Relaxed crystal structures

TlFeCO4 (P4/nmm), relaxed in r2SCAN+U:
{"group": "P4/nmm", "origin": 2, "cell": {"a": 6.741, "c": 4.791}, "sites": [["Tl", "2c", 0.25, 0.25, 0.394], ["Fe", "2a", 0.75, 0.25, 0], ["C", "2b", 0.75, 0.25, 0.5], ["O", "8i", 0.25, 0.5851, 0.6782]]}

TlFeCO4 (Pnma), relaxed in r2SCAN+U:
{"group": "Pnma", "cell": {"a": 7.242, "b": 6.108, "c": 8.315}, "sites": [["Tl", "4c", -0.0442, 0.25, 0.3868], ["Fe", "4a", 0, 0, 0], ["C", "4c", 0.7292, 0.25, 0.7532], ["O", "4c", 0.0788, 0.25, 0.1107], ["O", "4c", 0.8251, 0.25, 0.8859], ["O", "8d", 0.6832, 0.0661, 0.6915]]}

TlFeCO4 (P-62m), relaxed in r2SCAN+U:
{"group": "P-62m", "cell": {"a": 9.241, "c": 3.708}, "sites": [["Tl", "3g", 0.6274, 0, 0.5], ["Fe", "3f", 0.2899, 0, 0], ["C", "1a", 0, 0, 0], ["C", "2c", "1/3", "2/3", 0], ["O", "3g", 0.283, 0, 0.5], ["O", "3f", 0.8612, 0, 0], ["O", "6j", 0.5427, 0.1834, 0]]}

TlFeCO4 (P63/m), relaxed in r2SCAN+U:
{"group": "P6_3/m", "cell": {"a": 10.821, "c": 6.103}, "sites": [["Tl", "6h", 0.1672, 0.8761, 0.25], ["Fe", "6g", 0.5, 0, 0], ["C", "6h", 0.7838, 0.228, 0.25], ["O", "6h", 0.3993, 0.9061, 0.25], ["O", "6h", 0.6713, 0.0998, 0.25], ["O", "12i", 0.837, 0.2871, 0.0662]]}

TlFeCO4 (Pbcm), relaxed in r2SCAN+U:
{"group": "Pbcm", "cell": {"a": 4.344, "b": 16.322, "c": 6.086}, "sites": [["Tl", "4d", 0.2857, 0.0673, 0.25], ["Fe", "4c", 0.6716, 0.25, 0], ["C", "4d", 0.0231, 0.3754, 0.25], ["O", "4d", 0.4659, 0.2234, 0.25], ["O", "4d", 0.207, 0.4341, 0.25], ["O", "8e", 0.9232, 0.3449, 0.0646]]}

TlFeCO4 (P21212), relaxed in r2SCAN+U:
{"group": "P2_12_12", "cell": {"a": 6.153, "b": 18.363, "c": 3.154}, "sites": [["Tl", "4c", 0.2206, 0.1769, 0.3953], ["Fe", "2a", 0, 0, 0.9], ["Fe", "2b", 0, 0.5, 0.5727], ["C", "4c", 0.2007, 0.3735, 0.035], ["O", "4c", 0.0433, 0.4234, 0.0792], ["O", "4c", 0.1026, 0.8932, 0.9012], ["O", "4c", 0.1481, 0.3104, 0.93], ["O", "4c", 0.2001, 0.022, 0.4079]]}

TlFeCO4 (Pca21), relaxed in r2SCAN+U:
{"group": "Pca2_1", "cell": {"a": 6.42, "b": 11.045, "c": 5.691}, "sites": [["Tl", "4a", 0.4913, 0.3656, 0.25], ["Fe", "4a", 0.9096, -0.0052, -0.0304], ["C", "4a", -0.0478, 0.2331, 0.2506], ["O", "4a", 0.8299, 0.981, 0.2906], ["O", "4a", -0.1034, 0.3435, 0.2569], ["O", "4a", 0.9515, 0.175, 0.0533], ["O", "4a", 0.0159, 0.1819, 0.4436]]}

TlFeCO4 (Pbcm), relaxed in r2SCAN+U:
{"group": "Pbcm", "cell": {"a": 8.056, "b": 7.838, "c": 6.097}, "sites": [["Tl", "4d", 0.6333, 0.3909, 0.25], ["Fe", "4c", 0.8176, 0.75, 0], ["C", "4d", 0.8882, 0.069, 0.25], ["O", "4d", 0.687, 0.7034, 0.25], ["O", "4d", -0.0166, 0.2008, 0.25], ["O", "8e", 0.8388, 0.0053, 0.0673]]}

TlFeCO4 (P21/c), relaxed in r2SCAN+U:
{"group": "P2_1/c", "cell": {"a": 10.531, "b": 6.503, "c": 6.385, "beta": 104.4}, "sites": [["Tl", "4e", 0.369, 0.5167, 0.1712], ["Fe", "4e", -0.0076, 0.1536, 0.1334], ["C", "4e", 0.2557, 0.0664, 0.0633], ["O", "4e", 0.0214, 0.8605, 0.1787], ["O", "4e", 0.1896, 0.1815, 0.164], ["O", "4e", 0.2023, 0.9125, 0.9436], ["O", "4e", 0.376, 0.1056, 0.0789]]}

TlFeCO4 (P-1), relaxed in r2SCAN+U:
{"group": "P-1", "cell": {"a": 3.153, "b": 6.145, "c": 9.266, "alpha": 93.83, "beta": 85.66, "gamma": 91.68}, "sites": [["Tl", "2i", 0.4196, 0.2532, 0.3516], ["Fe", "1a", 0, 0, 0], ["Fe", "1e", 0.5, 0.5, 0], ["C", "2i", 1.008, 0.7263, 0.2513], ["O", "2i", 0.4958, 0.2043, 0.0446], ["O", "2i", 0.9443, 0.9181, 0.2124], ["O", "2i", 0.9733, 0.558, 0.1526], ["O", "2i", 0.1026, 0.6884, 0.3751]]}

TlFeCO4 (P21/c), relaxed in r2SCAN+U:
{"group": "P2_1/c", "cell": {"a": 10.071, "b": 5.471, "c": 6.851, "beta": 90}, "sites": [["Tl", "4e", 0.3806, 0.0219, 0.7874], ["Fe", "4e", 0.0342, 0.2238, 0.1065], ["C", "4e", 0.235, -0.0073, 0.3513], ["O", "4e", 0.9519, 0.9129, 0.1596], ["O", "4e", 0.2185, 0.0855, 0.1804], ["O", "4e", 0.1345, 0.947, 0.4651], ["O", "4e", 0.3526, 0.9508, 0.4121]]}

TlFeCO4 (P21/c), relaxed in r2SCAN+U:
{"group": "P2_1/c", "cell": {"a": 10.597, "b": 4.88, "c": 7.298, "beta": 92.61}, "sites": [["Tl", "4e", 0.3667, 0.3067, 0.8718], ["Fe", "4e", 0.0409, 0.2247, 0.1051], ["C", "4e", 0.2193, 0.7484, 0.1023], ["O", "4e", 0.9552, 0.8948, 0.1637], ["O", "4e", 0.1352, 0.6044, 0.0073], ["O", "4e", 0.2074, 0.0121, 0.1196], ["O", "4e", 0.3173, 0.6358, 0.1722]]}

TlFeCO4 (Pbca), relaxed in r2SCAN+U:
{"group": "Pbca", "cell": {"a": 20.749, "b": 5.48, "c": 6.817}, "sites": [["Tl", "8c", 0.1834, 0.0216, 0.8071], ["Fe", "8c", 0.0166, 0.2238, 0.1066], ["C", "8c", 0.114, 0.9902, 0.351], ["O", "8c", 0.9758, 0.9142, 0.1595], ["O", "8c", 0.1059, 0.0836, 0.1793], ["O", "8c", 0.0649, 0.9458, 0.4648], ["O", "8c", 0.1709, 0.9469, 0.4124]]}

TlFeCO4 (P2/c), relaxed in r2SCAN+U:
{"group": "P2/c", "cell": {"a": 10.144, "b": 6.156, "c": 6.119, "beta": 89.85}, "sites": [["Tl", "4g", 0.3772, 0.7721, 0.0271], ["Fe", "2a", 0, 0, 0], ["Fe", "2e", 0, 0.5049, 0.25], ["C", "4g", 0.2338, 0.3047, 0.0368], ["O", "2e", 0, 0.2047, 0.25], ["O", "2e", 0, 0.8004, 0.25], ["O", "4g", 0.1507, 0.4702, 0.0039], ["O", "4g", 0.2033, 0.1094, -0.0062], ["O", "4g", 0.3471, 0.3533, 0.1128]]}

KFeO(CO3) (P21/c), relaxed in r2SCAN+U:
{"group": "P2_1/c", "cell": {"a": 9.744, "b": 5.458, "c": 6.858, "beta": 81.44}, "sites": [["K", "4e", 0.3511, 0.0021, 0.7404], ["Fe", "4e", 0.0348, 0.2249, 0.0991], ["C", "4e", 0.2478, 0.0012, 0.2989], ["O", "4e", 0.9481, 0.9132, 0.1703], ["O", "4e", 0.2263, 0.0813, 0.1291], ["O", "4e", 0.1424, 0.9458, 0.4349], ["O", "4e", 0.3701, 0.9784, 0.3365]]}

KFeO(CO3) (Pnma), relaxed in r2SCAN+U:
{"group": "Pnma", "cell": {"a": 6.507, "b": 6.111, "c": 8.895}, "sites": [["K", "4c", -0.012, 0.25, 0.3713], ["Fe", "4a", 0, 0, 0], ["C", "4c", 0.7308, 0.25, 0.7494], ["O", "4c", 0.0879, 0.25, 0.0943], ["O", "4c", 0.7905, 0.25, 0.8906], ["O", "8d", 0.7024, 0.0657, 0.6847]]}

TlFeCO4 (Pnma), relaxed in HSE06:
{"group": "Pnma", "cell": {"a": 7.352, "b": 6.11, "c": 8.322}, "sites": [["Tl", "4c", 0.9531, 0.25, 0.3848], ["Fe", "4a", 0, 0, 0], ["C", "4c", 0.7288, 0.25, 0.7517], ["O", "4c", 0.0736, 0.25, 0.1089], ["O", "4c", 0.8256, 0.25, 0.8819], ["O", "8d", 0.682, 0.0672, 0.6906]]}

TlFeCO4 (Pca21), relaxed in HSE06:
{"group": "Pca2_1", "cell": {"a": 6.513, "b": 11.412, "c": 5.661}, "sites": [["Tl", "4a", 0.5016, 0.3572, 0.25], ["Fe", "4a", 0.9025, 0.9939, 0.9798], ["C", "4a", 0.9543, 0.2252, 0.2548], ["O", "4a", 0.8365, 0.9824, 0.3052], ["O", "4a", 0.901, 0.3319, 0.2635], ["O", "4a", 0.9423, 0.1688, 0.0587], ["O", "4a", 0.0259, 0.1765, 0.4442]]}

TlFeCO4 (P63), relaxed in r2SCAN+U:
{"group": "P6_3", "cell": {"a": 13.222, "c": 3.931}, "sites": [["Tl", "6c", 0.1518, 0.519, 0], ["Fe", "6c", 0.0573, 0.1907, 0.2974], ["C", "6c", 0.0812, 0.7043, 0.5133], ["O", "6c", 0.0043, 0.6989, 0.7268], ["O", "6c", 0.047, 0.1573, 0.7961], ["O", "6c", 0.087, 0.6116, 0.4675], ["O", "6c", 0.1481, 0.7982, 0.351]]}
